Relaxed structures from a DFT study of these cases:
- bulk polar (Pca21) Hf0.5Zr0.5O2; ordered alloy, stress-free
- bulk rock-salt TiN; stress-free
- a shorted capacitor of polar (Pca21) Hf0.5Zr0.5O2 (001) between Ti-ended TiN(111) electrodes; 8 cation planes thick, ordered alloy, rock-salt TiN strained to fit the film, abrupt single-domain model

They can include metastable forms, forms that only their symmetry keeps from distorting, and reference structures, such as a clean host or a free molecule. Many lattices were held, and may come from another functional. Learned potentials proposed many of the starting structures, and made any amorphous part.

A periodic stack of film and electrode (24 Hf, 30 N, 95 O, 40 Ti and 24 Zr atoms), relaxed in r2SCAN+rVV10 with its third lattice vector free:
213
Lattice="5.2453 0 0 0.0046 15.1053 0 0.879 -7.6159 29.9081" pbc="T T T"
Zr 2.601 12.537 0.039
O 0.824 1.46 0.71
O 3.485 5.902 0.683
O 0.855 6.531 0.731
O 3.449 0.802 0.81
O 3.506 10.94 0.798
O 0.867 11.491 0.775
O 4.097 3.457 1.04
O 1.461 3.889 1.054
O 4.123 8.517 1.111
O 1.473 13.916 1.109
O 1.485 8.906 1.213
O 4.146 13.569 1.19
Hf 0.203 2.488 2.401
Zr 2.829 4.863 2.395
Zr 2.839 -0.183 2.491
Hf 0.24 7.539 2.463
Zr 2.848 9.895 2.497
Hf 0.228 12.563 2.467
O 1.935 1.5 3.186
O 4.591 5.87 3.188
O 1.964 6.531 3.199
O 1.985 11.583 3.222
O 4.583 0.852 3.253
O 4.621 10.897 3.25
O 3.876 3.499 3.645
O 1.236 3.858 3.652
O 3.911 8.515 3.705
O 1.265 8.894 3.744
O 3.905 13.551 3.739
O 1.249 13.929 3.716
Hf 5.135 4.836 4.944
Hf 5.127 -0.195 5.001
Zr 2.513 2.481 4.955
Zr 2.521 7.517 4.994
Hf 5.146 9.876 5.009
Zr 2.519 12.564 5.017
O 3.373 0.783 5.709
O 0.759 1.481 5.725
O 3.395 5.822 5.693
O 0.761 6.508 5.728
O 3.386 10.855 5.713
O 0.766 11.548 5.763
O 4.102 3.467 6.209
O 1.456 3.855 6.209
O 4.091 -1.567 6.287
O 1.445 -1.176 6.264
O 4.099 8.504 6.256
O 1.461 8.884 6.267
Zr 2.846 -0.19 7.538
Hf 5.466 2.494 7.495
Zr 2.84 4.837 7.491
Hf 0.232 7.535 7.509
Zr 2.846 9.895 7.527
Hf 0.237 12.58 7.544
O 1.982 1.523 8.208
O 4.596 5.865 8.245
O 1.974 6.54 8.243
O 4.605 0.811 8.255
O 4.617 10.881 8.25
O 1.991 11.594 8.253
O 3.908 3.485 8.745
O 1.264 3.87 8.75
O 3.917 -1.562 8.839
O 1.272 -1.155 8.801
O 3.914 8.521 8.791
O 1.271 8.897 8.797
Zr 2.528 2.467 10.031
Hf 5.152 4.849 10.004
Zr 2.527 7.537 10.044
Hf 5.143 9.874 10.039
Zr 2.495 -2.522 10.091
Hf 5.108 -0.202 10.081
O 0.737 1.503 10.737
O 3.402 0.811 10.788
O 3.413 5.857 10.761
O 0.784 6.511 10.824
O 3.4 10.865 10.774
O 0.746 11.557 10.765
O 4.101 3.506 11.248
O 1.4 -1.167 11.317
O 1.457 3.865 11.285
O 4.124 8.517 11.34
O 1.479 8.899 11.338
O 4.04 -1.551 11.426
Hf 5.455 2.515 12.514
Zr 2.857 4.855 12.533
Hf 5.455 -2.541 12.576
Hf 5.53 7.56 12.588
Zr 2.898 9.891 12.588
Zr 2.789 -0.221 12.691
O 1.914 1.549 13.188
O 2.055 11.643 13.243
O 4.511 0.896 13.434
O 4.61 5.895 13.359
O 1.988 6.535 13.379
O 4.64 10.883 13.39
O 3.957 3.493 13.732
O 1.125 -1.17 13.811
O 1.33 3.864 13.816
O 4.015 8.487 13.886
O 1.386 8.946 13.889
Zr 2.537 -2.403 15.028
Zr 2.556 2.36 14.985
Hf 5.187 4.811 15.035
Hf 4.864 -0.271 15.09
Hf 5.156 9.831 15.144
Zr 2.555 7.554 15.164
O 1.019 1.181 15.94
O 1.196 -3.904 16.047
O 3.831 -3.924 16.034
O 3.904 3.677 16.136
O 1.266 6.106 16.063
O 3.9 6.187 16.102
O 1.077 -1.432 16.29
O 1.294 3.584 16.331
O 3.763 1.196 16.371
O 1.243 8.672 16.425
O 3.91 8.686 16.414
O 3.789 -1.441 16.537
Zr 2.281 -0.032 17.184
Hf 5.159 -2.851 17.365
Hf 5.135 2.528 17.402
Zr 2.589 4.914 17.43
Hf 5.238 7.263 17.375
Zr 2.59 10.011 17.514
O 0.797 -4.462 18.637
O 3.424 2.866 18.639
O 3.462 -3.217 18.657
O 0.875 1.196 18.658
O 0.758 -1.644 18.834
O 3.354 -0.141 18.914
Ti 4.256 4.412 19.908
Ti 4.284 -4.674 19.983
Ti 4.222 1.371 20.049
Ti 1.721 2.9 19.955
Ti 1.611 5.971 19.956
Ti 4.212 7.436 20.033
Ti 1.566 9 20.02
Ti 1.665 -3.15 20.051
Ti 4.231 -1.657 20.084
Ti 1.593 -0.138 20.108
N 5.156 2.891 21.084
N 2.509 4.42 21.092
N 5.116 5.93 21.06
N 2.457 7.463 21.073
N 5.089 8.948 21.134
N 2.51 -4.654 21.157
N 5.137 -3.147 21.154
N 2.489 -1.636 21.196
N 5.098 -0.139 21.183
N 2.499 1.385 21.152
Ti 0.722 -4.644 22.346
Ti 0.768 1.391 22.327
Ti 3.378 2.912 22.293
Ti 0.734 4.419 22.254
Ti 3.366 5.92 22.26
Ti 0.748 7.434 22.298
Ti 3.353 8.946 22.313
Ti 3.381 -3.145 22.358
Ti 0.765 -1.639 22.376
Ti 3.389 -0.121 22.354
N 1.637 2.902 23.529
N 4.257 4.417 23.505
N 1.615 5.928 23.521
N 4.229 7.44 23.539
N 4.242 -4.653 23.582
N 1.627 -3.148 23.592
N 4.25 -1.637 23.595
N 1.622 -0.117 23.594
N 4.252 1.39 23.558
N 1.611 8.951 23.556
Ti 2.502 4.429 24.733
Ti 5.087 5.934 24.747
Ti 5.122 -6.163 24.794
Ti 2.502 -4.653 24.82
Ti 5.115 -3.148 24.849
Ti 2.503 -1.625 24.843
Ti 5.123 -0.122 24.845
Ti 2.512 1.382 24.809
Ti 5.115 2.894 24.776
Ti 2.488 7.434 24.778
N 3.4 2.915 25.929
N 0.783 4.416 25.913
N 3.355 5.919 25.934
N 3.346 -6.164 25.995
N 0.774 -4.645 26.012
N 5.983 -1.619 26.035
N 3.37 -0.119 26.025
N 5.988 1.386 26.013
N 5.956 7.441 25.981
N 3.391 -3.158 26.062
Ti 1.68 2.906 27.029
Ti 4.283 4.411 27.002
Ti 1.623 5.94 27.035
Ti 1.554 -6.148 27.136
Ti 4.289 -4.705 27.117
Ti 1.646 -3.115 27.106
Ti 4.202 1.418 27.149
Ti 4.156 7.424 27.099
Ti 4.253 -1.637 27.154
Ti 1.646 -0.117 27.175
O 5.197 2.996 28.217
O 2.57 4.441 28.201
O 5.104 -6.308 28.376
O 4.99 5.945 28.434
O 2.327 7.364 28.379
O 2.335 1.478 28.482
Zr 3.436 -5.181 29.839
Zr 3.412 -0.104 29.845
Hf 5.973 7.384 29.81
Hf 6.055 -2.687 29.867
Hf 6.086 2.255 29.905
